Relaxed structures: Fm-3m MgO(100) on I-42d CuBSe2(101)

10 cells of MgO(100) on 3 of CuBSe2(101), with [011] along [11-1]; the film is strained by +3.9% and −4.4% in the plane and +0.3% along its normal. The learned potential PET-MAD placed the film on the substrate, for up to three pairs of terminations. DFT then relaxed up to 6 Å on each side of the interface, with the rest of the substrate held and the rest of the film rigid, and the same atoms of each slab alone.

The interface (24 B, 24 Cu, 90 Mg, 90 O and 48 Se atoms), relaxed in r2SCAN+rVV10:
276
Lattice="-2.6367 5.4954 0 -13.1833 -5.4954 0 0 0 50.4" pbc="T T F"
Se -11.901 0.525 6.961
Se -6.628 0.525 6.961
Se -1.355 0.525 6.961
Se -14.73 -1.684 7.658
Se -9.457 -1.684 7.658
Se -4.183 -1.684 7.658
B -10.257 -3.503 7.844
B -7.62 1.992 7.844
B -2.347 1.992 7.844
B -10.555 -0.084 8.379
B -5.281 -0.084 8.379
B -2.645 5.412 8.379
Se -11.946 -3.863 8.774
Se -9.309 1.632 8.774
Se -4.036 1.632 8.774
Cu -13.241 -2.025 9.506
Cu -7.968 -2.025 9.506
Cu -5.331 3.471 9.506
Se -11.615 -0.426 10.133
Se -6.342 -0.426 10.133
Se -1.069 -0.426 10.133
Cu -10.543 -4.206 10.665
Cu -7.906 1.29 10.665
Cu -2.633 1.29 10.665
Se -14.504 -2.399 11.481
Se -9.231 -2.399 11.481
Se -6.594 3.096 11.481
B -10.549 -0.838 11.857
B -5.276 -0.838 11.857
B -2.639 4.658 11.857
Se -12.108 -4.635 12.425
Se -9.472 0.86 12.425
Se -4.198 0.86 12.425
B -13.183 -2.945 13.003
B -7.91 -2.945 13.003
B -5.273 2.55 13.003
Se -11.865 -1.372 13.368
Se -6.592 -1.372 13.368
Se -3.955 4.124 13.368
Cu -13.183 0.435 14.16
Cu -7.91 0.435 14.16
Cu -2.637 0.435 14.16
Se -8.985 -3.37 14.738
Se -6.348 2.125 14.738
Se -1.075 2.125 14.738
Cu -10.547 -1.68 15.317
Cu -5.273 -1.68 15.317
Cu -2.637 3.815 15.317
Se -14.502 0.127 16.108
Se -9.228 0.127 16.108
Se -3.955 0.127 16.108
B -13.183 -3.795 16.473
B -10.547 1.7 16.473
B -5.273 1.7 16.473
Se -12.108 -2.105 17.052
Se -6.835 -2.105 17.052
Se -4.198 3.39 17.052
B -13.183 -0.415 17.63
B -7.91 -0.415 17.63
B -2.637 -0.415 17.63
Se -11.865 1.158 17.995
Se -6.592 1.158 17.995
Se -1.318 1.158 17.995
Cu -10.547 -2.53 18.787
Cu -7.91 2.965 18.787
Cu -2.637 2.965 18.787
Se -14.268 -0.854 19.363
Se -8.985 -0.825 19.369
Se -3.734 -0.837 19.38
Cu -13.196 -4.688 19.933
Cu -5.359 0.805 20.007
Cu -10.554 0.856 19.974
Se -11.901 -2.85 20.656
Se -3.997 2.628 20.662
Se -9.214 2.69 20.718
B -13.186 -1.301 21.095
B -7.917 -1.278 21.108
B -5.269 4.198 21.097
Se -1.571 0.39 21.633
Se -12.165 0.417 21.654
Se -6.901 0.427 21.779
B -10.668 -3.401 22.192
B -2.689 2.123 22.152
B -8.009 2.157 22.314
Se -14.496 -1.885 22.625
Se -9.301 -1.816 22.567
Se -6.547 3.658 22.704
Cu -10.346 0.234 23.037
Cu -12.972 -5.364 23.088
Cu -5.051 0.176 23.141
Se -11.475 -3.763 23.992
Se -3.39 1.63 23.984
Se -8.96 1.794 24.058
Cu -13.776 -3.41 24.432
Cu -8.089 -2.102 24.543
Cu -5.067 3.217 24.491
O -13.905 -3.693 26.523
O -8.58 -1.577 26.453
O -4.712 3.444 26.517
Mg -7.946 0.406 26.614
Mg -2.697 2.605 26.611
Mg -11.848 -4.572 26.653
Mg -9.275 -3.505 26.703
Mg -6.557 -2.42 26.702
Mg -13.201 -1.78 26.702
Mg -4.04 -1.232 26.708
O -15.229 -0.967 26.673
Mg -10.608 -0.718 26.697
O -5.978 -0.454 26.689
Mg -1.377 -0.13 26.652
O -12.547 0.095 26.733
Mg -5.331 1.451 26.72
O -11.237 -2.623 26.792
O -3.352 0.669 26.763
O -9.928 1.173 26.769
O -7.252 2.311 26.761
O -11.925 -4.557 28.794
Mg -13.886 -3.726 28.791
O -9.257 -3.455 28.808
Mg -11.242 -2.641 28.806
O -6.638 -2.361 28.803
O -13.242 -1.817 28.8
Mg -8.599 -1.548 28.821
O -3.987 -1.264 28.814
Mg -15.207 -0.979 28.765
O -10.558 -0.731 28.821
Mg -5.98 -0.44 28.792
O -1.362 -0.153 28.761
Mg -12.558 0.108 28.801
O -7.94 0.355 28.789
Mg -3.34 0.673 28.794
Mg -9.916 1.193 28.802
O -5.308 1.5 28.805
Mg -7.285 2.298 28.803
O -2.691 2.604 28.767
Mg -4.665 3.423 28.805
Mg -11.908 -4.561 30.894
O -13.891 -3.733 30.895
Mg -9.264 -3.464 30.903
O -11.248 -2.64 30.909
Mg -6.628 -2.365 30.903
Mg -13.228 -1.811 30.897
O -8.602 -1.543 30.914
Mg -3.997 -1.259 30.899
O -15.207 -0.984 30.898
Mg -10.582 -0.718 30.904
O -5.968 -0.437 30.904
Mg -1.357 -0.159 30.898
O -12.564 0.11 30.899
Mg -7.946 0.381 30.902
O -3.332 0.667 30.9
O -9.921 1.206 30.908
Mg -5.311 1.487 30.901
O -7.289 2.306 30.903
Mg -2.678 2.592 30.893
O -4.652 3.415 30.899
O -11.904 -4.56 33.005
Mg -13.882 -3.735 33.005
O -9.268 -3.461 33.005
Mg -11.245 -2.636 33.005
O -6.631 -2.361 33.005
O -13.223 -1.812 33.005
Mg -8.608 -1.537 33.005
O -3.994 -1.262 33.005
Mg -15.2 -0.988 33.005
O -10.586 -0.713 33.005
Mg -5.972 -0.438 33.005
O -1.358 -0.163 33.005
Mg -12.563 0.111 33.005
O -7.949 0.386 33.005
Mg -3.335 0.661 33.005
Mg -9.927 1.211 33.005
O -5.313 1.485 33.005
Mg -7.29 2.31 33.005
O -2.676 2.584 33.005
Mg -4.653 3.409 33.005
Mg -11.904 -4.56 35.103
O -13.882 -3.735 35.103
Mg -9.268 -3.461 35.103
O -11.245 -2.636 35.103
Mg -6.631 -2.361 35.103
Mg -13.223 -1.812 35.103
O -8.608 -1.537 35.103
Mg -3.994 -1.262 35.103
O -15.2 -0.988 35.103
Mg -10.586 -0.713 35.103
O -5.972 -0.438 35.103
Mg -1.358 -0.163 35.103
O -12.563 0.111 35.103
Mg -7.949 0.386 35.103
O -3.335 0.661 35.103
O -9.927 1.211 35.103
Mg -5.313 1.485 35.103
O -7.29 2.31 35.103
Mg -2.676 2.584 35.103
O -4.653 3.409 35.103
O -11.904 -4.56 37.203
Mg -13.882 -3.735 37.203
O -9.268 -3.461 37.203
Mg -11.245 -2.636 37.203
O -6.631 -2.361 37.203
O -13.223 -1.812 37.203
Mg -8.608 -1.537 37.203
O -3.994 -1.262 37.203
Mg -15.2 -0.988 37.203
O -10.586 -0.713 37.203
Mg -5.972 -0.438 37.203
O -1.358 -0.163 37.203
Mg -12.563 0.111 37.203
O -7.949 0.386 37.203
Mg -3.335 0.661 37.203
Mg -9.927 1.211 37.203
O -5.313 1.485 37.203
Mg -7.29 2.31 37.203
O -2.676 2.584 37.203
Mg -4.653 3.409 37.203
Mg -11.908 -4.56 39.303
O -13.884 -3.736 39.287
Mg -9.272 -3.461 39.303
O -11.247 -2.637 39.287
Mg -6.635 -2.362 39.303
Mg -13.227 -1.812 39.303
O -8.61 -1.538 39.287
Mg -3.998 -1.263 39.303
O -15.202 -0.989 39.287
Mg -10.59 -0.713 39.303
O -5.974 -0.439 39.287
Mg -1.362 -0.164 39.303
O -12.565 0.11 39.287
Mg -7.953 0.386 39.303
O -3.337 0.66 39.287
O -9.929 1.21 39.287
Mg -5.317 1.485 39.303
O -7.292 2.309 39.287
Mg -2.68 2.584 39.303
O -4.655 3.408 39.287
O -11.908 -4.561 41.381
Mg -13.884 -3.738 41.399
O -9.272 -3.462 41.381
Mg -11.247 -2.639 41.399
O -6.635 -2.363 41.381
O -13.227 -1.813 41.381
Mg -8.611 -1.54 41.399
O -3.998 -1.264 41.381
Mg -15.202 -0.99 41.399
O -10.59 -0.714 41.381
Mg -5.974 -0.441 41.399
O -1.362 -0.165 41.381
Mg -12.566 0.109 41.399
O -7.953 0.385 41.381
Mg -3.337 0.658 41.399
Mg -9.929 1.208 41.399
O -5.317 1.484 41.381
Mg -7.292 2.307 41.399
O -2.68 2.583 41.381
Mg -4.655 3.406 41.399
Mg -11.908 -4.562 43.488
O -13.885 -3.737 43.504
Mg -9.271 -3.463 43.488
O -11.249 -2.638 43.504
Mg -6.634 -2.364 43.488
Mg -13.226 -1.814 43.488
O -8.612 -1.539 43.504
Mg -3.998 -1.265 43.488
O -15.204 -0.989 43.504
Mg -10.589 -0.715 43.488
O -5.975 -0.44 43.504
Mg -1.361 -0.165 43.488
O -12.567 0.11 43.504
Mg -7.953 0.384 43.488
O -3.339 0.659 43.504
O -9.93 1.209 43.504
Mg -5.316 1.483 43.488
O -7.294 2.308 43.504
Mg -2.679 2.582 43.488
O -4.657 3.407 43.504

The strained slab of Fm-3m MgO(100) alone (90 Mg and 90 O atoms), relaxed in r2SCAN+rVV10:
180
Lattice="-2.6367 5.4954 0 -13.1833 -5.4954 0 0 0 30.24" pbc="T T F"
Mg -11.891 -4.55 6.729
O -13.869 -3.725 6.689
Mg -9.255 -3.45 6.729
O -11.232 -2.626 6.689
Mg -6.618 -2.351 6.729
Mg -13.21 -1.802 6.729
O -8.596 -1.527 6.689
Mg -3.981 -1.252 6.729
O -15.187 -0.978 6.689
Mg -10.573 -0.703 6.729
O -5.959 -0.428 6.689
Mg -1.345 -0.153 6.729
O -12.551 0.121 6.689
Mg -7.936 0.396 6.729
O -3.322 0.671 6.689
O -9.914 1.221 6.689
Mg -5.3 1.495 6.729
O -7.277 2.32 6.689
Mg -2.663 2.594 6.729
O -4.641 3.419 6.689
O -11.891 -4.55 8.818
Mg -13.869 -3.725 8.811
O -9.255 -3.451 8.818
Mg -11.232 -2.626 8.811
O -6.618 -2.351 8.818
O -13.21 -1.802 8.818
Mg -8.595 -1.527 8.811
O -3.981 -1.252 8.818
Mg -15.187 -0.978 8.811
O -10.573 -0.703 8.818
Mg -5.959 -0.428 8.811
O -1.345 -0.153 8.818
Mg -12.551 0.122 8.811
O -7.936 0.396 8.818
Mg -3.322 0.671 8.811
Mg -9.914 1.221 8.811
O -5.3 1.495 8.818
Mg -7.277 2.32 8.811
O -2.663 2.594 8.818
Mg -4.641 3.419 8.811
Mg -11.891 -4.55 10.919
O -13.869 -3.725 10.918
Mg -9.254 -3.45 10.919
O -11.232 -2.626 10.918
Mg -6.618 -2.351 10.919
Mg -13.209 -1.802 10.919
O -8.595 -1.527 10.918
Mg -3.981 -1.252 10.919
O -15.187 -0.978 10.918
Mg -10.573 -0.703 10.919
O -5.959 -0.428 10.918
Mg -1.344 -0.153 10.919
O -12.55 0.122 10.918
Mg -7.936 0.396 10.919
O -3.322 0.671 10.918
O -9.914 1.221 10.918
Mg -5.299 1.495 10.919
O -7.277 2.32 10.918
Mg -2.663 2.595 10.919
O -4.64 3.419 10.918
O -11.891 -4.549 13.021
Mg -13.868 -3.725 13.021
O -9.254 -3.45 13.021
Mg -11.232 -2.626 13.021
O -6.617 -2.351 13.021
O -13.209 -1.802 13.021
Mg -8.595 -1.527 13.021
O -3.981 -1.252 13.021
Mg -15.187 -0.977 13.021
O -10.572 -0.703 13.021
Mg -5.958 -0.428 13.021
O -1.344 -0.153 13.021
Mg -12.55 0.122 13.021
O -7.936 0.396 13.021
Mg -3.322 0.671 13.021
Mg -9.913 1.221 13.021
O -5.299 1.495 13.021
Mg -7.277 2.32 13.021
O -2.662 2.595 13.021
Mg -4.64 3.419 13.021
Mg -11.891 -4.549 15.12
O -13.868 -3.725 15.12
Mg -9.254 -3.45 15.12
O -11.232 -2.626 15.12
Mg -6.617 -2.351 15.12
Mg -13.209 -1.802 15.12
O -8.595 -1.527 15.12
Mg -3.981 -1.252 15.12
O -15.187 -0.977 15.12
Mg -10.572 -0.703 15.12
O -5.958 -0.428 15.12
Mg -1.344 -0.153 15.12
O -12.55 0.122 15.12
Mg -7.936 0.396 15.12
O -3.322 0.671 15.12
O -9.913 1.221 15.12
Mg -5.299 1.495 15.12
O -7.277 2.32 15.12
Mg -2.662 2.595 15.12
O -4.64 3.419 15.12
O -11.891 -4.549 17.219
Mg -13.868 -3.725 17.219
O -9.254 -3.45 17.219
Mg -11.232 -2.626 17.219
O -6.617 -2.351 17.219
O -13.209 -1.802 17.219
Mg -8.595 -1.527 17.219
O -3.981 -1.252 17.219
Mg -15.187 -0.977 17.219
O -10.572 -0.703 17.219
Mg -5.958 -0.428 17.219
O -1.344 -0.153 17.219
Mg -12.55 0.122 17.219
O -7.936 0.396 17.219
Mg -3.322 0.671 17.219
Mg -9.913 1.221 17.219
O -5.299 1.495 17.219
Mg -7.277 2.32 17.219
O -2.662 2.595 17.219
Mg -4.64 3.419 17.219
Mg -11.895 -4.55 19.32
O -13.87 -3.726 19.304
Mg -9.258 -3.451 19.32
O -11.234 -2.627 19.304
Mg -6.621 -2.352 19.32
Mg -13.213 -1.802 19.32
O -8.597 -1.528 19.304
Mg -3.985 -1.253 19.32
O -15.189 -0.978 19.304
Mg -10.576 -0.703 19.32
O -5.96 -0.429 19.304
Mg -1.348 -0.153 19.32
O -12.552 0.121 19.304
Mg -7.94 0.396 19.32
O -3.324 0.67 19.304
O -9.915 1.22 19.304
Mg -5.303 1.495 19.32
O -7.279 2.319 19.304
Mg -2.666 2.594 19.32
O -4.642 3.418 19.304
O -11.895 -4.551 21.398
Mg -13.87 -3.728 21.416
O -9.258 -3.452 21.398
Mg -11.234 -2.629 21.416
O -6.622 -2.353 21.398
O -13.213 -1.803 21.398
Mg -8.597 -1.529 21.416
O -3.985 -1.254 21.398
Mg -15.189 -0.98 21.416
O -10.577 -0.704 21.398
Mg -5.96 -0.43 21.416
O -1.348 -0.155 21.398
Mg -12.552 0.119 21.416
O -7.94 0.395 21.398
Mg -3.324 0.669 21.416
Mg -9.915 1.218 21.416
O -5.303 1.494 21.398
Mg -7.279 2.317 21.416
O -2.667 2.593 21.398
Mg -4.642 3.416 21.416
Mg -11.894 -4.552 23.504
O -13.872 -3.727 23.521
Mg -9.257 -3.452 23.504
O -11.235 -2.628 23.521
Mg -6.621 -2.353 23.504
Mg -13.212 -1.804 23.504
O -8.598 -1.529 23.521
Mg -3.984 -1.254 23.504
O -15.19 -0.979 23.521
Mg -10.576 -0.705 23.504
O -5.962 -0.43 23.521
Mg -1.347 -0.155 23.504
O -12.554 0.12 23.521
Mg -7.939 0.394 23.504
O -3.325 0.67 23.521
O -9.917 1.219 23.521
Mg -5.302 1.493 23.504
O -7.28 2.318 23.521
Mg -2.666 2.592 23.504
O -4.644 3.417 23.521

The interface (24 B, 24 Cu, 90 Mg, 90 O and 48 Se atoms), relaxed in r2SCAN+rVV10:
276
Lattice="-2.6367 5.4954 0 -13.1833 -5.4954 0 0 0 50.4" pbc="T T F"
Se -11.225 -2.84 6.803
Se -8.588 2.655 6.803
Se -3.315 2.655 6.803
Cu -13.1 -3.973 7.073
Cu -10.464 1.523 7.073
Cu -5.19 1.523 7.073
Cu -12.933 -1.572 7.855
Cu -7.66 -1.572 7.855
Cu -5.023 3.924 7.855
Se -11.939 0.511 8.405
Se -6.666 0.511 8.405
Se -1.393 0.511 8.405
B -10.606 -3.339 8.704
B -7.97 2.156 8.704
B -2.696 2.156 8.704
Se -14.748 -1.676 9.332
Se -9.474 -1.676 9.332
Se -4.201 -1.676 9.332
B -13.181 -5.471 9.902
B -10.544 0.025 9.902
B -5.271 0.025 9.902
Se -11.88 -3.896 10.268
Se -9.243 1.599 10.268
Se -3.97 1.599 10.268
Cu -13.186 -2.085 11.058
Cu -7.912 -2.085 11.058
Cu -5.276 3.41 11.058
Se -11.621 -0.406 11.633
Se -6.348 -0.406 11.633
Se -1.075 -0.406 11.633
Cu -10.547 -4.21 12.208
Cu -7.91 1.285 12.208
Cu -2.637 1.285 12.208
Se -14.502 -2.403 13
Se -9.228 -2.403 13
Se -6.592 3.092 13
B -10.547 -0.83 13.364
B -5.273 -0.83 13.364
B -2.637 4.666 13.364
Se -12.108 -4.635 13.943
Se -9.472 0.86 13.943
Se -4.198 0.86 13.943
B -13.183 -2.945 14.521
B -7.91 -2.945 14.521
B -5.273 2.55 14.521
Se -11.865 -1.372 14.886
Se -6.592 -1.372 14.886
Se -3.955 4.124 14.886
Cu -13.183 0.435 15.678
Cu -7.91 0.435 15.678
Cu -2.637 0.435 15.678
Se -8.985 -3.37 16.256
Se -6.348 2.125 16.256
Se -1.075 2.125 16.256
Cu -10.547 -1.68 16.834
Cu -5.273 -1.68 16.834
Cu -2.637 3.815 16.834
Se -14.502 0.127 17.626
Se -9.228 0.127 17.626
Se -3.955 0.127 17.626
B -13.183 -3.795 17.991
B -10.547 1.7 17.991
B -5.273 1.7 17.991
Se -12.108 -2.105 18.57
Se -6.835 -2.105 18.57
Se -4.198 3.39 18.57
B -13.193 -0.409 19.132
B -7.926 -0.412 19.137
B -2.647 -0.406 19.124
Se -11.879 1.155 19.511
Se -6.613 1.153 19.506
Se -1.332 1.157 19.502
Cu -10.572 -2.553 20.383
Cu -7.926 2.95 20.361
Cu -2.659 2.936 20.386
Se -14.263 -0.824 20.839
Se -3.728 -0.803 20.824
Se -8.99 -0.823 20.86
Cu -13.271 -4.729 21.475
Cu -10.64 0.768 21.499
Cu -5.397 0.765 21.496
Se -12.001 -2.894 22.226
Se -9.346 2.604 22.204
Se -4.122 2.604 22.191
B -5.305 4.349 22.547
B -13.215 -1.17 22.588
B -7.93 -1.177 22.599
B -2.378 2.258 22.989
B -10.273 -3.253 23.063
B -7.632 2.247 23.071
Se -12.13 0.413 23.331
Se -1.588 0.438 23.296
Se -6.854 0.42 23.356
Se -14.632 -1.764 23.927
Se -6.649 3.733 23.937
Se -9.25 -1.84 24.006
O -13.05 -3.459 26.849
O -10.429 -2.356 26.844
O -11.74 0.393 26.847
O -2.512 0.94 26.833
O -9.101 1.497 26.821
O -3.825 3.686 26.823
Mg -11.081 -4.278 26.905
Mg -8.438 -3.178 26.867
Mg -5.807 -2.077 26.908
Mg -12.4 -1.532 26.895
O -7.781 -1.25 26.855
Mg -3.169 -0.989 26.887
O -14.371 -0.698 26.866
Mg -9.767 -0.423 26.883
O -5.146 -0.159 26.854
Mg -0.533 0.118 26.875
Mg -7.119 0.665 26.89
Mg -4.489 1.763 26.889
O -6.468 2.579 26.885
Mg -1.841 2.861 26.883
O -11.078 -4.277 28.98
Mg -13.057 -3.457 28.971
O -8.442 -3.179 28.967
Mg -10.419 -2.354 28.972
O -5.809 -2.081 28.979
O -12.396 -1.532 28.975
Mg -7.786 -1.255 28.972
O -3.166 -0.983 28.973
Mg -14.376 -0.706 28.974
O -9.763 -0.429 28.968
Mg -5.146 -0.157 28.973
O -0.535 0.116 28.969
Mg -11.738 0.394 28.97
O -7.128 0.665 28.98
Mg -2.509 0.94 28.967
Mg -9.102 1.492 28.971
O -4.482 1.765 28.974
Mg -6.463 2.587 28.976
O -1.85 2.864 28.969
Mg -3.826 3.688 28.966
Mg -11.079 -4.279 31.078
O -13.057 -3.455 31.073
Mg -8.442 -3.18 31.076
O -10.419 -2.355 31.073
Mg -5.806 -2.081 31.078
Mg -12.397 -1.531 31.076
O -7.785 -1.257 31.074
Mg -3.168 -0.982 31.076
O -14.375 -0.707 31.073
Mg -9.761 -0.431 31.077
O -5.146 -0.158 31.074
Mg -0.533 0.117 31.076
O -11.738 0.392 31.073
Mg -7.125 0.666 31.078
O -2.509 0.941 31.073
O -9.103 1.491 31.073
Mg -4.486 1.765 31.077
O -6.464 2.59 31.075
Mg -1.851 2.864 31.076
O -3.827 3.689 31.072
O -11.079 -4.279 33.178
Mg -13.056 -3.455 33.178
O -8.442 -3.18 33.178
Mg -10.42 -2.356 33.178
O -5.806 -2.081 33.178
O -12.397 -1.532 33.178
Mg -7.783 -1.257 33.178
O -3.169 -0.982 33.178
Mg -14.375 -0.707 33.178
O -9.761 -0.433 33.178
Mg -5.146 -0.158 33.178
O -0.532 0.117 33.178
Mg -11.738 0.392 33.178
O -7.124 0.667 33.178
Mg -2.51 0.941 33.178
Mg -9.101 1.491 33.178
O -4.487 1.766 33.178
Mg -6.465 2.59 33.178
O -1.851 2.865 33.178
Mg -3.828 3.689 33.178
Mg -11.079 -4.279 35.277
O -13.056 -3.455 35.277
Mg -8.442 -3.18 35.277
O -10.42 -2.356 35.277
Mg -5.806 -2.081 35.277
Mg -12.397 -1.532 35.277
O -7.783 -1.257 35.277
Mg -3.169 -0.982 35.277
O -14.375 -0.707 35.277
Mg -9.761 -0.433 35.277
O -5.146 -0.158 35.277
Mg -0.532 0.117 35.277
O -11.738 0.392 35.277
Mg -7.124 0.667 35.277
O -2.51 0.941 35.277
O -9.101 1.491 35.277
Mg -4.487 1.766 35.277
O -6.465 2.59 35.277
Mg -1.851 2.865 35.277
O -3.828 3.689 35.277
O -11.079 -4.279 37.376
Mg -13.056 -3.455 37.376
O -8.442 -3.18 37.376
Mg -10.42 -2.356 37.376
O -5.806 -2.081 37.376
O -12.397 -1.532 37.376
Mg -7.783 -1.257 37.376
O -3.169 -0.982 37.376
Mg -14.375 -0.707 37.376
O -9.761 -0.433 37.376
Mg -5.146 -0.158 37.376
O -0.532 0.117 37.376
Mg -11.738 0.392 37.376
O -7.124 0.667 37.376
Mg -2.51 0.941 37.376
Mg -9.101 1.491 37.376
O -4.487 1.766 37.376
Mg -6.465 2.59 37.376
O -1.851 2.865 37.376
Mg -3.828 3.689 37.376
Mg -11.083 -4.28 39.477
O -13.058 -3.456 39.461
Mg -8.446 -3.181 39.477
O -10.422 -2.357 39.461
Mg -5.81 -2.081 39.477
Mg -12.401 -1.532 39.477
O -7.785 -1.258 39.461
Mg -3.173 -0.982 39.477
O -14.377 -0.708 39.461
Mg -9.765 -0.433 39.477
O -5.148 -0.159 39.461
Mg -0.536 0.117 39.477
O -11.74 0.391 39.461
Mg -7.128 0.666 39.477
O -2.512 0.94 39.461
O -9.103 1.49 39.461
Mg -4.491 1.765 39.477
O -6.467 2.589 39.461
Mg -1.855 2.865 39.477
O -3.83 3.688 39.461
O -11.083 -4.281 41.555
Mg -13.059 -3.457 41.573
O -8.447 -3.182 41.555
Mg -10.422 -2.358 41.573
O -5.81 -2.083 41.555
O -12.401 -1.533 41.555
Mg -7.785 -1.259 41.573
O -3.173 -0.983 41.555
Mg -14.377 -0.71 41.573
O -9.765 -0.434 41.555
Mg -5.149 -0.16 41.573
O -0.537 0.116 41.555
Mg -11.74 0.389 41.573
O -7.128 0.665 41.555
Mg -2.512 0.939 41.573
Mg -9.104 1.488 41.573
O -4.492 1.764 41.555
Mg -6.467 2.587 41.573
O -1.855 2.863 41.555
Mg -3.83 3.687 41.573
Mg -11.082 -4.281 43.661
O -13.06 -3.457 43.678
Mg -8.446 -3.182 43.661
O -10.423 -2.358 43.678
Mg -5.809 -2.083 43.661
Mg -12.401 -1.534 43.661
O -7.787 -1.258 43.678
Mg -3.172 -0.984 43.661
O -14.378 -0.709 43.678
Mg -9.764 -0.435 43.661
O -5.15 -0.159 43.678
Mg -0.536 0.115 43.661
O -11.742 0.39 43.678
Mg -7.127 0.664 43.661
O -2.513 0.94 43.678
O -9.105 1.489 43.678
Mg -4.491 1.764 43.661
O -6.468 2.588 43.678
Mg -1.854 2.863 43.661
O -3.832 3.687 43.678
